Relaxed structures: La3TiO6

In La3TiO6, a fraction x of the Ti atoms was replaced by V. Every composition used one cell of 20 atoms with 2 of these sites, and the atoms and the lattice relaxed.

La6TiVO12 (P-62m), spin-polarized, relaxed in PBEsol (VASP):
{"group": "P-62m", "cell": {"a": 7.206, "c": 8.785}, "sites": [["La", "6i", 0, 0.6423, 0.2485], ["O", "2e", 0, 0, 0.2588], ["O", "3f", 0, 0.7442, 0], ["O", "3g", 0, 0.7448, 0.5], ["O", "4h", "1/3", "2/3", 0.2497], ["Ti", "1b", 0, 0, 0.5], ["V", "1a", 0, 0, 0]]}

La6TiVO12 (P-62m), spin-polarized, relaxed in WC (SIESTA):
{"group": "P-62m", "cell": {"a": 7.236, "c": 8.858}, "sites": [["La", "6i", 0, 0.6434, 0.2486], ["O", "2e", 0, 0, 0.2583], ["O", "3f", 0, 0.7447, 0], ["O", "3g", 0, 0.7452, 0.5], ["O", "4h", "1/3", "2/3", 0.249], ["Ti", "1b", 0, 0, 0.5], ["V", "1a", 0, 0, 0]]}

La3VO6 (P-62m), spin-polarized, relaxed in r2SCAN (VASP):
{"group": "P-62m", "cell": {"a": 7.217, "c": 4.462}, "sites": [["La", "3g", 0, 0.6473, 0.5], ["O", "1b", 0, 0, 0.5], ["O", "2d", "1/3", "2/3", 0.5], ["O", "3f", 0, 0.7414, 0], ["V", "1a", 0, 0, 0]]}

La3VO6 (P-62m), spin-polarized, relaxed in PBEsol (VASP):
{"group": "P-62m", "cell": {"a": 7.149, "c": 4.445}, "sites": [["La", "3g", 0, 0.6491, 0.5], ["O", "1b", 0, 0, 0.5], ["O", "2d", "1/3", "2/3", 0.5], ["O", "3f", 0, 0.7418, 0], ["V", "1a", 0, 0, 0]]}

La3VO6 (P-62m), spin-polarized, relaxed in WC (SIESTA):
{"group": "P-62m", "cell": {"a": 7.191, "c": 4.473}, "sites": [["La", "3g", 0, 0.6497, 0.5], ["O", "1b", 0, 0, 0.5], ["O", "2d", "1/3", "2/3", 0.5], ["O", "3f", 0, 0.7424, 0], ["V", "1a", 0, 0, 0]]}
